Relaxed structures from a DFT study of the reaction Cl* + H* → HCl(g) (recombinative desorption) at neighbouring atoms of two dimers in one row (Si-Cl and Si-H) on otherwise clean Si0.25Ge0.75(001)-2×1, strained to the lattice of Si (−3.0%)

They can include metastable forms and reference structures, such as a clean host or a free molecule. Learned potentials proposed many of the starting structures, and made any amorphous part.

A slab (ClGe84H33Si28), relaxed in r2SCAN+rVV10 with the first 64 atoms held:
146
Lattice="15.3748 0 0 0 15.3748 0 0 0 25" pbc="T T F"
H 1.922 0.773 6
H 5.766 0.773 6
H 9.609 0.773 6
H 13.453 0.773 6
H 1.922 3.07 6
H 5.766 3.07 6
H 9.609 3.07 6
H 13.453 3.07 6
H 1.922 4.617 6
H 9.609 4.617 6
H 13.453 4.617 6
H 5.766 4.654 6.033
H 1.922 6.914 6
H 5.766 6.877 6.033
H 9.609 6.914 6
H 13.453 6.914 6
H 1.922 8.461 6
H 5.766 8.461 6
H 9.609 8.461 6
H 13.453 8.498 6.033
H 13.453 10.72 6.033
H 1.922 10.758 6
H 5.766 10.758 6
H 9.609 10.758 6
H 1.922 12.342 6.033
H 5.766 12.342 6.033
H 9.609 12.305 6
H 13.453 12.305 6
H 1.922 14.564 6.033
H 5.766 14.564 6.033
H 9.609 14.601 6
H 13.453 14.601 6
Ge 1.922 1.922 7.026
Ge 5.766 1.922 7.026
Ge 9.609 1.922 7.026
Ge 13.453 1.922 7.026
Ge 1.922 5.766 7.026
Si 5.766 5.766 7.026
Ge 9.609 5.766 7.026
Ge 13.453 5.766 7.026
Ge 1.922 9.609 7.026
Ge 5.766 9.609 7.026
Ge 9.609 9.609 7.026
Si 13.453 9.609 7.026
Si 1.922 13.453 7.026
Si 5.766 13.453 7.026
Ge 9.609 13.453 7.026
Ge 13.453 13.453 7.026
Ge 0 1.922 8.456
Ge 3.844 1.922 8.456
Si 7.687 1.922 8.456
Ge 11.531 1.922 8.456
Ge 0 5.766 8.456
Si 3.844 5.766 8.456
Ge 7.687 5.766 8.456
Ge 11.531 5.766 8.456
Ge 0 9.609 8.456
Ge 3.844 9.609 8.456
Ge 7.687 9.609 8.456
Si 11.531 9.609 8.456
Ge 0 13.453 8.456
Ge 3.844 13.453 8.456
Si 7.687 13.453 8.456
Ge 11.531 13.453 8.456
Si 7.663 0.002 9.795
Si 11.566 11.504 9.818
Ge 3.859 0.002 9.906
Ge 11.605 -0.001 9.917
Si 15.349 -0.001 9.874
Ge 7.625 3.817 9.885
Ge 11.535 3.84 9.912
Ge 15.299 3.846 9.906
Ge 3.867 3.878 9.873
Ge 0.027 7.689 9.914
Ge 3.877 7.659 9.888
Ge 7.684 7.686 9.898
Ge 11.592 7.712 9.879
Ge 3.832 11.53 9.902
Si 15.369 11.529 9.856
Ge 7.643 11.558 9.861
Ge 1.899 3.87 11.239
Si 1.877 11.506 11.213
Ge 9.641 11.495 11.174
Ge 9.572 15.313 11.193
Si 1.886 15.361 11.192
Ge 5.828 0.009 11.349
Ge 9.569 3.83 11.279
Si 1.962 7.723 11.259
Ge 9.646 7.713 11.269
Ge 13.455 11.527 11.288
Si 13.513 0.008 11.367
Ge 5.741 3.868 11.43
Ge 5.792 7.691 11.404
Ge 13.487 7.688 11.404
Ge 5.749 11.545 11.392
Ge 13.408 3.818 11.451
Si 9.603 13.396 12.549
Ge 1.913 1.886 12.592
Si 1.936 9.63 12.578
Si 9.636 9.638 12.612
Ge 1.926 13.443 12.583
Ge 9.58 1.851 12.667
Ge 1.924 5.815 12.671
Ge 9.6 5.77 12.689
Si 13.457 1.855 12.836
Ge 13.438 13.454 12.816
Ge 5.734 1.913 12.888
Ge 5.812 5.795 12.938
Ge 13.482 5.773 12.935
Ge 5.807 9.627 12.88
Ge 13.442 9.646 12.869
Ge 5.776 13.477 12.875
Ge 11.376 13.315 14.102
Si 7.839 13.411 14.087
Ge 11.49 1.711 14.203
Si 3.716 1.795 14.171
Ge 0.035 2.031 14.196
Ge 3.751 9.528 14.17
Ge 0.123 9.681 14.165
Ge 7.864 9.675 14.182
Ge 11.399 9.749 14.175
Ge 0.06 13.271 14.22
Si 3.759 13.648 14.165
Ge 7.716 2.047 14.335
Si 0.096 5.642 14.261
Ge 7.819 5.778 14.33
Ge 3.797 5.936 14.302
Ge 11.465 6.037 14.277
Si 8.735 0.008 14.967
Ge 2.864 3.842 15.027
Si 0.996 7.638 14.952
Ge 2.885 11.617 15.002
Ge 0.978 15.347 15.03
Ge 10.528 3.862 15.059
Si 8.51 7.768 15.498
Si 8.499 11.615 15.47
Ge 3.357 0.026 15.816
Ge 0.499 3.84 15.859
Ge 3.243 7.773 15.897
Ge 0.542 11.47 15.887
Ge 10.981 15.219 15.891
Ge 8.215 3.891 15.963
Ge 10.954 7.874 15.994
Ge 10.946 11.591 15.97
H 7.681 11.645 16.72
Cl 7.468 7.857 17.31

A slab (Ge84H32Si28), relaxed in r2SCAN+rVV10 with the first 64 atoms held:
144
Lattice="15.3748 0 0 0 15.3748 0 0 0 25" pbc="T T F"
H 1.922 0.773 6
H 5.766 0.773 6
H 9.609 0.773 6
H 13.453 0.773 6
H 1.922 3.07 6
H 5.766 3.07 6
H 9.609 3.07 6
H 13.453 3.07 6
H 1.922 4.617 6
H 9.609 4.617 6
H 13.453 4.617 6
H 5.766 4.654 6.033
H 1.922 6.914 6
H 5.766 6.877 6.033
H 9.609 6.914 6
H 13.453 6.914 6
H 1.922 8.461 6
H 5.766 8.461 6
H 9.609 8.461 6
H 13.453 8.498 6.033
H 13.453 10.72 6.033
H 1.922 10.758 6
H 5.766 10.758 6
H 9.609 10.758 6
H 1.922 12.342 6.033
H 5.766 12.342 6.033
H 9.609 12.305 6
H 13.453 12.305 6
H 1.922 14.564 6.033
H 5.766 14.564 6.033
H 9.609 14.601 6
H 13.453 14.601 6
Ge 1.922 1.922 7.026
Ge 5.766 1.922 7.026
Ge 9.609 1.922 7.026
Ge 13.453 1.922 7.026
Ge 1.922 5.766 7.026
Si 5.766 5.766 7.026
Ge 9.609 5.766 7.026
Ge 13.453 5.766 7.026
Ge 1.922 9.609 7.026
Ge 5.766 9.609 7.026
Ge 9.609 9.609 7.026
Si 13.453 9.609 7.026
Si 1.922 13.453 7.026
Si 5.766 13.453 7.026
Ge 9.609 13.453 7.026
Ge 13.453 13.453 7.026
Ge 0 1.922 8.456
Ge 3.844 1.922 8.456
Si 7.687 1.922 8.456
Ge 11.531 1.922 8.456
Ge 0 5.766 8.456
Si 3.844 5.766 8.456
Ge 7.687 5.766 8.456
Ge 11.531 5.766 8.456
Ge 0 9.609 8.456
Ge 3.844 9.609 8.456
Ge 7.687 9.609 8.456
Si 11.531 9.609 8.456
Ge 0 13.453 8.456
Ge 3.844 13.453 8.456
Si 7.687 13.453 8.456
Ge 11.531 13.453 8.456
Si 7.664 0.003 9.794
Si 11.554 11.504 9.82
Ge 3.867 0 9.908
Ge 11.612 0.001 9.911
Si 15.355 0.003 9.868
Ge 7.615 3.818 9.878
Ge 11.533 3.844 9.909
Ge 15.295 3.845 9.9
Ge 3.857 3.876 9.868
Ge 0.027 7.686 9.908
Ge 3.875 7.658 9.885
Ge 7.686 7.684 9.898
Ge 11.6 7.709 9.875
Ge 3.83 11.53 9.899
Si 15.355 11.529 9.862
Ge 7.652 11.559 9.879
Ge 1.892 3.866 11.236
Si 1.872 11.505 11.206
Ge 9.648 11.518 11.22
Ge 9.576 15.335 11.182
Si 1.89 15.362 11.187
Ge 9.556 3.835 11.267
Si 1.96 7.723 11.254
Ge 9.653 7.715 11.268
Ge 13.433 11.532 11.3
Ge 5.833 -0.002 11.355
Si 13.526 0.024 11.358
Ge 5.727 3.848 11.417
Ge 13.412 3.814 11.443
Ge 5.791 7.682 11.397
Ge 13.496 7.678 11.402
Ge 5.743 11.551 11.395
Ge 1.91 1.883 12.596
Si 1.926 9.631 12.57
Si 9.621 9.625 12.635
Ge 1.927 13.442 12.573
Si 9.586 13.445 12.583
Ge 9.573 1.868 12.653
Ge 1.925 5.814 12.662
Ge 9.637 5.772 12.698
Si 13.451 1.865 12.823
Ge 13.455 9.633 12.841
Ge 13.455 13.476 12.786
Ge 5.731 1.905 12.88
Ge 5.793 5.776 12.906
Ge 13.503 5.761 12.916
Ge 5.778 9.617 12.859
Ge 5.787 13.472 12.891
Si 7.828 13.348 14.145
Ge 11.424 13.628 14.133
Si 3.719 1.782 14.17
Ge 11.487 1.767 14.19
Ge 0.024 2.034 14.194
Ge 3.734 9.522 14.167
Ge 11.44 9.494 14.211
Ge 0.119 9.677 14.164
Ge 7.799 9.735 14.212
Ge 0.062 13.281 14.205
Si 3.756 13.642 14.158
Ge 7.715 2.009 14.309
Si 0.103 5.636 14.257
Ge 7.771 5.669 14.33
Ge 3.793 5.919 14.291
Ge 11.51 5.921 14.31
Si 0.992 7.634 14.949
Ge 2.865 3.824 15.024
Si 8.705 7.708 15.025
Ge 2.873 11.614 14.992
Ge 10.515 11.574 14.991
Si 8.686 15.35 14.958
Ge 0.974 15.355 15.023
Ge 10.608 3.832 15.062
Si 8.227 11.602 15.718
Ge 3.353 0.015 15.813
Ge 0.5 3.837 15.857
Ge 10.974 7.742 15.925
Ge 3.242 7.759 15.884
Ge 0.53 11.478 15.873
Ge 10.961 15.36 15.867
Ge 8.252 3.819 15.955

A slab (Ge84H32Si28), relaxed in r2SCAN+rVV10 with the first 64 atoms held:
144
Lattice="15.3748 0 0 0 15.3748 0 0 0 25" pbc="T T F"
H 1.922 0.773 6
H 5.766 0.773 6
H 9.609 0.773 6
H 13.453 0.773 6
H 1.922 3.07 6
H 5.766 3.07 6
H 9.609 3.07 6
H 13.453 3.07 6
H 1.922 4.617 6
H 9.609 4.617 6
H 13.453 4.617 6
H 5.766 4.654 6.033
H 1.922 6.914 6
H 5.766 6.877 6.033
H 9.609 6.914 6
H 13.453 6.914 6
H 1.922 8.461 6
H 5.766 8.461 6
H 9.609 8.461 6
H 13.453 8.498 6.033
H 13.453 10.72 6.033
H 1.922 10.758 6
H 5.766 10.758 6
H 9.609 10.758 6
H 1.922 12.342 6.033
H 5.766 12.342 6.033
H 9.609 12.305 6
H 13.453 12.305 6
H 1.922 14.564 6.033
H 5.766 14.564 6.033
H 9.609 14.601 6
H 13.453 14.601 6
Ge 1.922 1.922 7.026
Ge 5.766 1.922 7.026
Ge 9.609 1.922 7.026
Ge 13.453 1.922 7.026
Ge 1.922 5.766 7.026
Si 5.766 5.766 7.026
Ge 9.609 5.766 7.026
Ge 13.453 5.766 7.026
Ge 1.922 9.609 7.026
Ge 5.766 9.609 7.026
Ge 9.609 9.609 7.026
Si 13.453 9.609 7.026
Si 1.922 13.453 7.026
Si 5.766 13.453 7.026
Ge 9.609 13.453 7.026
Ge 13.453 13.453 7.026
Ge 0 1.922 8.456
Ge 3.844 1.922 8.456
Si 7.687 1.922 8.456
Ge 11.531 1.922 8.456
Ge 0 5.766 8.456
Si 3.844 5.766 8.456
Ge 7.687 5.766 8.456
Ge 11.531 5.766 8.456
Ge 0 9.609 8.456
Ge 3.844 9.609 8.456
Ge 7.687 9.609 8.456
Si 11.531 9.609 8.456
Ge 0 13.453 8.456
Ge 3.844 13.453 8.456
Si 7.687 13.453 8.456
Ge 11.531 13.453 8.456
Si 7.635 0.001 9.81
Si 0 11.53 9.845
Si 11.58 11.506 9.825
Ge 3.825 0 9.902
Ge 11.567 0.001 9.912
Si 15.321 0.003 9.879
Ge 7.677 3.818 9.868
Ge 11.612 3.847 9.904
Ge 15.361 3.843 9.898
Ge 3.921 3.873 9.869
Ge 3.831 7.657 9.876
Ge 7.642 7.684 9.908
Ge 11.545 7.712 9.876
Ge 15.354 7.686 9.917
Ge 3.855 11.53 9.909
Ge 7.671 11.558 9.864
Ge 1.967 3.855 11.236
Ge 9.637 3.851 11.233
Si 1.918 7.715 11.25
Si 1.881 11.501 11.195
Ge 9.662 11.53 11.204
Ge 9.54 15.341 11.214
Si 1.857 15.356 11.199
Ge 9.599 7.727 11.286
Ge 13.48 11.535 11.295
Si 13.468 0.032 11.358
Ge 5.808 3.843 11.414
Ge 13.497 3.823 11.449
Ge 5.726 7.676 11.399
Ge 13.428 7.682 11.406
Ge 5.788 11.543 11.396
Ge 5.775 15.367 11.355
Ge 1.918 1.877 12.611
Ge 9.585 1.915 12.639
Si 1.919 9.629 12.557
Si 9.615 9.656 12.635
Ge 1.922 13.426 12.572
Si 9.583 13.428 12.601
Ge 1.926 5.804 12.653
Ge 9.64 5.763 12.686
Si 13.449 1.873 12.83
Ge 13.448 9.644 12.842
Ge 13.452 13.478 12.778
Ge 5.729 1.902 12.879
Ge 5.784 5.768 12.907
Ge 13.495 5.773 12.927
Ge 5.765 9.608 12.864
Ge 5.777 13.465 12.889
Ge 11.433 13.311 14.139
Ge 0.029 1.803 14.201
Si 3.734 2.014 14.194
Ge 11.493 2.041 14.207
Si 0.116 5.937 14.234
Ge 0.116 9.486 14.152
Ge 7.786 9.529 14.221
Ge 3.713 9.751 14.159
Ge 11.431 9.762 14.201
Si 3.744 13.322 14.155
Ge 0.053 13.604 14.207
Si 7.81 13.554 14.162
Ge 7.736 1.774 14.265
Ge 3.788 5.591 14.293
Ge 11.498 5.604 14.315
Ge 7.78 5.908 14.301
Ge 0.95 3.87 15.027
Ge 2.824 7.667 15.037
Ge 1 11.56 15.034
Si 8.696 11.573 14.952
Ge 2.872 15.353 14.991
Ge 10.523 15.36 14.984
Ge 8.667 3.823 15.146
Ge 10.551 7.688 15.055
Si 0.527 7.705 15.746
Si 8.238 15.289 15.733
Si 8.264 7.747 15.802
Ge 3.371 11.576 15.835
Ge 0.521 0.017 15.884
Ge 3.306 3.737 15.878
Ge 11.063 3.78 15.948
Ge 10.963 11.565 15.864

A slab (ClGe84H35Si28), relaxed in r2SCAN+rVV10 with the first 64 atoms held:
148
Lattice="15.3748 0 0 0 15.3748 0 0 0 25" pbc="T T F"
H 1.922 0.773 6
H 5.766 0.773 6
H 9.609 0.773 6
H 13.453 0.773 6
H 1.922 3.07 6
H 5.766 3.07 6
H 9.609 3.07 6
H 13.453 3.07 6
H 1.922 4.617 6
H 9.609 4.617 6
H 13.453 4.617 6
H 5.766 4.654 6.033
H 1.922 6.914 6
H 5.766 6.877 6.033
H 9.609 6.914 6
H 13.453 6.914 6
H 1.922 8.461 6
H 5.766 8.461 6
H 9.609 8.461 6
H 13.453 8.498 6.033
H 13.453 10.72 6.033
H 1.922 10.758 6
H 5.766 10.758 6
H 9.609 10.758 6
H 1.922 12.342 6.033
H 5.766 12.342 6.033
H 9.609 12.305 6
H 13.453 12.305 6
H 1.922 14.564 6.033
H 5.766 14.564 6.033
H 9.609 14.601 6
H 13.453 14.601 6
Ge 1.922 1.922 7.026
Ge 5.766 1.922 7.026
Ge 9.609 1.922 7.026
Ge 13.453 1.922 7.026
Ge 1.922 5.766 7.026
Si 5.766 5.766 7.026
Ge 9.609 5.766 7.026
Ge 13.453 5.766 7.026
Ge 1.922 9.609 7.026
Ge 5.766 9.609 7.026
Ge 9.609 9.609 7.026
Si 13.453 9.609 7.026
Si 1.922 13.453 7.026
Si 5.766 13.453 7.026
Ge 9.609 13.453 7.026
Ge 13.453 13.453 7.026
Ge 0 1.922 8.456
Ge 3.844 1.922 8.456
Si 7.687 1.922 8.456
Ge 11.531 1.922 8.456
Ge 0 5.766 8.456
Si 3.844 5.766 8.456
Ge 7.687 5.766 8.456
Ge 11.531 5.766 8.456
Ge 0 9.609 8.456
Ge 3.844 9.609 8.456
Ge 7.687 9.609 8.456
Si 11.531 9.609 8.456
Ge 0 13.453 8.456
Ge 3.844 13.453 8.456
Si 7.687 13.453 8.456
Ge 11.531 13.453 8.456
Si 7.665 0.003 9.798
Si 11.563 11.504 9.817
Ge 3.859 0.003 9.904
Ge 11.606 0.001 9.916
Si 15.348 0.002 9.871
Ge 7.622 3.817 9.882
Ge 11.534 3.84 9.908
Ge 15.303 3.844 9.896
Ge 3.864 3.877 9.87
Ge 0.025 7.685 9.909
Ge 3.871 7.657 9.884
Ge 7.679 7.684 9.897
Ge 11.586 7.71 9.875
Ge 3.829 11.531 9.898
Si 15.359 11.531 9.86
Ge 7.658 11.559 9.874
Ge 1.898 3.868 11.236
Si 1.874 11.508 11.209
Ge 9.655 11.509 11.208
Ge 9.572 15.327 11.198
Si 1.885 15.362 11.187
Ge 5.825 0.012 11.347
Ge 9.564 3.828 11.275
Si 1.958 7.721 11.256
Ge 9.64 7.71 11.269
Ge 13.443 11.539 11.298
Si 13.518 0.019 11.366
Ge 13.419 3.805 11.433
Ge 5.734 3.858 11.422
Ge 5.783 7.68 11.398
Ge 13.485 7.681 11.394
Ge 5.748 11.552 11.385
Ge 1.909 1.885 12.592
Si 1.931 9.63 12.569
Si 9.627 9.626 12.618
Ge 1.924 13.445 12.578
Si 9.618 13.424 12.572
Ge 9.571 1.862 12.676
Ge 1.928 5.814 12.669
Ge 9.602 5.765 12.681
Si 13.451 1.865 12.827
Ge 5.774 9.623 12.849
Ge 13.47 9.634 12.829
Ge 13.44 13.476 12.8
Ge 5.73 1.913 12.883
Ge 5.801 5.779 12.92
Ge 13.522 5.755 12.893
Ge 5.765 13.482 12.865
Si 7.823 13.45 14.085
Ge 11.399 13.568 14.135
Si 3.714 1.795 14.166
Ge 11.494 1.758 14.213
Ge 0.028 2.027 14.191
Ge 11.506 5.797 14.245
Ge 3.737 9.53 14.166
Ge 11.435 9.639 14.151
Ge 0.125 9.673 14.159
Ge 7.816 9.664 14.159
Ge 0.055 13.276 14.207
Si 3.754 13.656 14.163
Ge 7.7 2.039 14.34
Si 0.102 5.628 14.263
Ge 7.804 5.707 14.309
Ge 3.799 5.93 14.299
Si 0.994 7.629 14.944
Si 8.728 0.03 14.97
Ge 2.864 3.838 15.027
Ge 2.877 11.623 14.99
Ge 0.972 15.346 15.027
Ge 10.546 3.78 15.104
Si 8.375 7.728 15.428
Si 8.411 11.609 15.406
Ge 10.84 11.601 15.424
Ge 10.806 7.737 15.505
Ge 3.352 0.031 15.814
Ge 0.498 3.828 15.859
Ge 3.242 7.769 15.889
Ge 0.535 11.473 15.87
Ge 11.001 15.327 15.854
Ge 8.192 3.867 15.972
H 7.803 11.635 16.766
H 11.378 7.769 16.928
H 11.409 11.605 16.85
Cl 7.591 7.828 17.352

A slab (ClGe84H33Si28), relaxed in r2SCAN+rVV10 with the first 64 atoms held:
146
Lattice="15.3748 0 0 0 15.3748 0 0 0 25" pbc="T T F"
H 1.922 0.773 6
H 5.766 0.773 6
H 9.609 0.773 6
H 13.453 0.773 6
H 1.922 3.07 6
H 5.766 3.07 6
H 9.609 3.07 6
H 13.453 3.07 6
H 1.922 4.617 6
H 9.609 4.617 6
H 13.453 4.617 6
H 5.766 4.654 6.033
H 1.922 6.914 6
H 5.766 6.877 6.033
H 9.609 6.914 6
H 13.453 6.914 6
H 1.922 8.461 6
H 5.766 8.461 6
H 9.609 8.461 6
H 13.453 8.498 6.033
H 13.453 10.72 6.033
H 1.922 10.758 6
H 5.766 10.758 6
H 9.609 10.758 6
H 1.922 12.342 6.033
H 5.766 12.342 6.033
H 9.609 12.305 6
H 13.453 12.305 6
H 1.922 14.564 6.033
H 5.766 14.564 6.033
H 9.609 14.601 6
H 13.453 14.601 6
Ge 1.922 1.922 7.026
Ge 5.766 1.922 7.026
Ge 9.609 1.922 7.026
Ge 13.453 1.922 7.026
Ge 1.922 5.766 7.026
Si 5.766 5.766 7.026
Ge 9.609 5.766 7.026
Ge 13.453 5.766 7.026
Ge 1.922 9.609 7.026
Ge 5.766 9.609 7.026
Ge 9.609 9.609 7.026
Si 13.453 9.609 7.026
Si 1.922 13.453 7.026
Si 5.766 13.453 7.026
Ge 9.609 13.453 7.026
Ge 13.453 13.453 7.026
Ge 0 1.922 8.456
Ge 3.844 1.922 8.456
Si 7.687 1.922 8.456
Ge 11.531 1.922 8.456
Ge 0 5.766 8.456
Si 3.844 5.766 8.456
Ge 7.687 5.766 8.456
Ge 11.531 5.766 8.456
Ge 0 9.609 8.456
Ge 3.844 9.609 8.456
Ge 7.687 9.609 8.456
Si 11.531 9.609 8.456
Ge 0 13.453 8.456
Ge 3.844 13.453 8.456
Si 7.687 13.453 8.456
Ge 11.531 13.453 8.456
Si 7.66 0.001 9.794
Si 11.562 11.503 9.815
Ge 3.855 0.004 9.9
Ge 11.608 0 9.911
Si 15.355 0.005 9.862
Ge 7.616 3.817 9.883
Ge 11.527 3.838 9.912
Ge 15.292 3.846 9.901
Ge 3.858 3.878 9.871
Ge 0.034 7.683 9.906
Ge 3.878 7.656 9.883
Ge 7.693 7.69 9.91
Ge 11.595 7.712 9.879
Ge 3.83 11.53 9.896
Si 15.359 11.528 9.86
Ge 7.654 11.558 9.876
Ge 1.89 3.871 11.237
Si 1.875 11.505 11.207
Ge 9.657 11.494 11.209
Ge 9.572 15.334 11.188
Si 1.884 15.364 11.186
Ge 5.818 0.022 11.34
Si 13.527 0.034 11.348
Ge 9.556 3.831 11.278
Si 1.965 7.718 11.254
Ge 9.663 7.702 11.296
Ge 13.438 11.524 11.296
Ge 13.407 3.816 11.444
Ge 5.728 3.87 11.423
Ge 5.786 7.674 11.398
Ge 13.501 7.66 11.391
Ge 5.744 11.546 11.388
Ge 1.903 1.886 12.591
Si 1.931 9.628 12.566
Ge 1.92 13.443 12.572
Si 9.591 13.416 12.561
Ge 9.566 1.854 12.675
Ge 1.923 5.815 12.675
Ge 9.608 5.754 12.711
Si 9.621 9.638 12.661
Si 13.444 1.867 12.824
Ge 13.466 9.614 12.822
Ge 5.74 13.49 12.849
Ge 13.474 13.483 12.758
Ge 5.721 1.921 12.876
Ge 5.812 5.786 12.935
Ge 13.479 5.756 12.925
Ge 5.766 9.614 12.852
Ge 0.123 9.662 14.149
Si 7.788 13.475 14.067
Ge 11.444 13.643 14.089
Si 3.707 1.802 14.163
Ge 11.484 1.783 14.205
Ge 0.02 2.031 14.19
Ge 11.479 9.395 14.213
Ge 3.732 9.526 14.17
Ge 7.792 9.611 14.183
Ge 0.058 13.277 14.204
Si 3.742 13.658 14.162
Ge 7.683 2.077 14.336
Si 0.086 5.629 14.259
Ge 7.81 5.753 14.329
Ge 3.799 5.935 14.302
Ge 11.482 5.927 14.314
Si 8.691 0.059 14.946
Si 0.99 7.621 14.946
Ge 2.858 3.845 15.024
Ge 10.757 11.537 14.97
Ge 2.871 11.621 14.985
Ge 0.968 15.353 15.021
Ge 10.576 3.843 15.07
Si 8.36 11.609 15.349
Si 8.484 7.73 15.48
Ge 3.347 0.036 15.812
Ge 0.493 3.832 15.856
Ge 3.235 7.769 15.896
Ge 0.524 11.465 15.861
Ge 10.965 15.349 15.852
Ge 8.225 3.889 15.957
Ge 10.948 7.714 15.959
H 7.979 11.659 16.787
Cl 7.497 7.829 17.324
